Relaxed structures from a DFT study of CH adsorbed on Si-terminated CoSi2(111) precovered with 16.1 Si per nm²

They can include metastable forms and reference structures, such as a clean host or a free molecule. Learned potentials proposed many of the starting structures, and made any amorphous part.

A slab (CCo36HSi90), relaxed in rev-vdW-DF2 with the first 54 atoms held:
128
Lattice="11.3475 0 0 -5.6737 9.8272 0 0 0 27.5" pbc="T T F"
Si 0 2.184 6
Si 3.783 2.184 6
Si 7.565 2.184 6
Si -1.891 5.46 6
Si 1.891 5.46 6
Si 5.674 5.46 6
Si -3.782 8.735 6
Si 0 8.735 6
Si 3.783 8.735 6
Co 1.891 1.092 6.772
Co 5.674 1.092 6.772
Co 9.456 1.092 6.772
Co 0 4.368 6.772
Co 3.783 4.368 6.772
Co 7.565 4.368 6.772
Co -1.891 7.643 6.772
Co 1.891 7.643 6.772
Co 5.674 7.643 6.772
Si 0 0 7.544
Si 3.783 0 7.544
Si 7.565 0 7.544
Si -1.891 3.276 7.544
Si 1.891 3.276 7.544
Si 5.674 3.276 7.544
Si -3.783 6.552 7.544
Si 0 6.552 7.544
Si 3.783 6.552 7.544
Si 1.891 1.092 9.088
Si 5.674 1.092 9.088
Si 9.456 1.092 9.088
Si 0 4.368 9.088
Si 3.783 4.368 9.088
Si 7.565 4.368 9.088
Si -1.891 7.643 9.088
Si 1.891 7.643 9.088
Si 5.674 7.643 9.088
Co 0 0 9.861
Co 3.783 0 9.861
Co 7.565 0 9.861
Co -1.891 3.276 9.861
Co 1.891 3.276 9.861
Co 5.674 3.276 9.861
Co -3.783 6.552 9.861
Co 0 6.552 9.861
Co 3.783 6.552 9.861
Si 0 2.184 10.633
Si 3.783 2.184 10.633
Si 7.565 2.184 10.633
Si -1.891 5.46 10.633
Si 1.891 5.46 10.633
Si 5.674 5.46 10.633
Si -3.782 8.735 10.633
Si 0 8.735 10.633
Si 3.783 8.735 10.633
Si -1.869 3.263 12.184
Si 1.905 3.261 12.186
Si 5.7 3.253 12.182
Si -3.75 6.54 12.182
Si 0.028 6.535 12.177
Si 3.803 6.54 12.184
Si -5.654 9.822 12.186
Si -1.854 9.806 12.181
Si 1.919 9.811 12.177
Co 3.802 2.163 12.932
Co 5.701 5.444 12.926
Co -3.755 8.729 12.932
Co 0.007 2.18 12.972
Co 7.587 2.166 12.952
Co -1.865 5.449 12.952
Co 1.91 5.449 12.963
Co 0.034 8.716 12.963
Co 3.801 8.725 12.963
Si 1.9 1.087 13.703
Si 5.69 1.078 13.707
Si 9.465 1.082 13.743
Si 0.013 4.365 13.743
Si 3.803 4.353 13.684
Si 7.591 4.353 13.704
Si -1.871 7.636 13.707
Si 1.913 7.631 13.729
Si 5.697 7.633 13.684
Si 3.789 2.16 15.22
Si 7.579 2.172 15.25
Si 5.712 5.438 15.208
Si -1.874 5.454 15.25
Si -3.759 8.742 15.22
Si -0.019 2.195 15.28
Si 1.905 5.439 15.256
Si 0.031 8.717 15.256
Si 3.807 8.734 15.256
Co 1.885 1.096 16.042
Co 5.678 1.081 16.048
Co 3.81 4.328 16.013
Co -1.879 7.646 16.048
Co 5.722 7.639 16.013
Co 9.437 1.073 16.124
Co 0.007 4.394 16.124
Co 7.585 4.356 16.054
Co 1.949 7.61 16.117
Si 3.765 0.01 16.748
Si 3.895 6.487 16.696
Si -1.88 3.269 16.803
Si 1.903 3.276 16.767
Si 5.699 3.268 16.753
Si -3.763 6.534 16.753
Si 0.024 6.582 16.789
Si -5.668 9.817 16.767
Si 1.876 9.791 16.789
Si 5.533 1.131 18.34
Si 3.836 4.314 18.315
Si 2.172 7.482 18.306
Si 5.748 7.624 18.315
Si -1.996 7.745 18.34
Si 1.823 1.131 18.361
Si 7.578 4.36 18.372
Si 9.426 1.027 18.462
Si 0.04 4.425 18.462
Si 7.312 0.018 19.383
Si 3.676 0.061 19.447
Si -1.883 3.27 19.415
Si 1.938 3.303 19.428
Si 5.69 3.277 19.439
Si 4.01 6.421 19.396
Si 7.572 6.536 19.439
Si -0.142 6.76 19.381
Si 5.673 9.772 19.428
C 1.217 8.032 19.855
H 1.765 7.716 20.753

A slab (CCo36HSi90), relaxed in rev-vdW-DF2 with the first 54 atoms held:
128
Lattice="11.3475 0 0 -5.6737 9.8272 0 0 0 27.5" pbc="T T F"
Si 0 2.184 6
Si 3.783 2.184 6
Si 7.565 2.184 6
Si -1.891 5.46 6
Si 1.891 5.46 6
Si 5.674 5.46 6
Si -3.782 8.735 6
Si 0 8.735 6
Si 3.783 8.735 6
Co 1.891 1.092 6.772
Co 5.674 1.092 6.772
Co 9.456 1.092 6.772
Co 0 4.368 6.772
Co 3.783 4.368 6.772
Co 7.565 4.368 6.772
Co -1.891 7.643 6.772
Co 1.891 7.643 6.772
Co 5.674 7.643 6.772
Si 0 0 7.544
Si 3.783 0 7.544
Si 7.565 0 7.544
Si -1.891 3.276 7.544
Si 1.891 3.276 7.544
Si 5.674 3.276 7.544
Si -3.783 6.552 7.544
Si 0 6.552 7.544
Si 3.783 6.552 7.544
Si 1.891 1.092 9.088
Si 5.674 1.092 9.088
Si 9.456 1.092 9.088
Si 0 4.368 9.088
Si 3.783 4.368 9.088
Si 7.565 4.368 9.088
Si -1.891 7.643 9.088
Si 1.891 7.643 9.088
Si 5.674 7.643 9.088
Co 0 0 9.861
Co 3.783 0 9.861
Co 7.565 0 9.861
Co -1.891 3.276 9.861
Co 1.891 3.276 9.861
Co 5.674 3.276 9.861
Co -3.783 6.552 9.861
Co 0 6.552 9.861
Co 3.783 6.552 9.861
Si 0 2.184 10.633
Si 3.783 2.184 10.633
Si 7.565 2.184 10.633
Si -1.891 5.46 10.633
Si 1.891 5.46 10.633
Si 5.674 5.46 10.633
Si -3.782 8.735 10.633
Si 0 8.735 10.633
Si 3.783 8.735 10.633
Si -1.86 3.261 12.18
Si 1.926 3.263 12.179
Si 5.679 3.273 12.187
Si -3.758 6.539 12.185
Si 0.029 6.535 12.179
Si 3.811 6.528 12.179
Si -5.635 9.805 12.186
Si -1.869 9.812 12.185
Si 1.919 9.807 12.18
Co 0.038 2.166 12.936
Co 7.572 2.18 12.919
Co -1.869 5.443 12.945
Co 0.025 8.724 12.945
Co 3.817 8.711 12.936
Co 3.791 2.165 12.974
Co 1.919 5.444 12.951
Co 5.694 5.462 12.974
Co -3.758 8.721 12.964
Si 9.464 1.087 13.64
Si 5.687 1.083 13.706
Si 0.023 4.357 13.702
Si 3.802 4.357 13.729
Si 7.579 4.361 13.706
Si -1.864 7.628 13.712
Si 1.912 7.628 13.702
Si 1.908 1.076 13.75
Si 5.696 7.637 13.75
Si 0.031 2.183 15.222
Si 7.544 2.196 15.204
Si -1.864 5.449 15.242
Si 0.023 8.717 15.242
Si 3.799 8.709 15.221
Si 3.775 2.154 15.284
Si 1.927 5.439 15.258
Si 5.696 5.481 15.284
Si -3.734 8.707 15.257
Co 9.425 1.11 15.923
Co 5.684 1.082 16.047
Co 0.022 4.355 16.048
Co 7.579 4.364 16.047
Co 1.914 7.631 16.048
Co 3.808 4.353 16.074
Co -1.859 7.625 16.063
Co 1.869 1.041 16.15
Co 5.706 7.688 16.15
Si 11.278 0.04 16.641
Si -1.874 3.268 16.726
Si 1.907 9.817 16.726
Si 1.914 3.261 16.776
Si 5.697 3.263 16.783
Si -3.746 6.537 16.806
Si 0.039 6.529 16.776
Si 3.807 6.54 16.776
Si -1.86 9.803 16.806
Si 9.488 1.073 18.173
Si 5.807 1.056 18.359
Si 0.09 4.281 18.375
Si 3.898 4.301 18.428
Si 7.663 4.27 18.359
Si -1.728 7.549 18.397
Si 2.012 7.609 18.375
Si 1.972 0.789 18.47
Si 5.976 7.725 18.47
Si 1.973 3.094 19.329
Si 3.98 6.572 19.329
Si -1.788 3.143 19.388
Si 5.806 3.199 19.443
Si -3.584 6.39 19.41
Si 0.172 6.452 19.422
C -4.802 9.324 19.426
Si -1.652 9.736 19.41
Si 2.057 9.804 19.388
Si 10.669 0.39 20.104
H -4.213 8.984 20.3
